Relaxed crystal structures

BiPaO4 (I41/amd), relaxed in r2SCAN:
{"group": "I4_1/amd", "origin": 2, "cell": {"a": 5.496, "c": 10.854}, "sites": [["Bi", "4a", 0, 0.75, 0.125], ["Pa", "4b", 0, 0.25, 0.375], ["O", "16f", 0.2696, 0, 0]]}

BiInO3 (R3c), relaxed in r2SCAN:
{"group": "R3c", "cell": {"a": 5.862, "c": 14.612}, "sites": [["Bi", "6a", 0, 0, 0], ["In", "6a", 0, 0, 0.2165], ["O", "18b", 0.4264, 0.0345, 0.942]]}
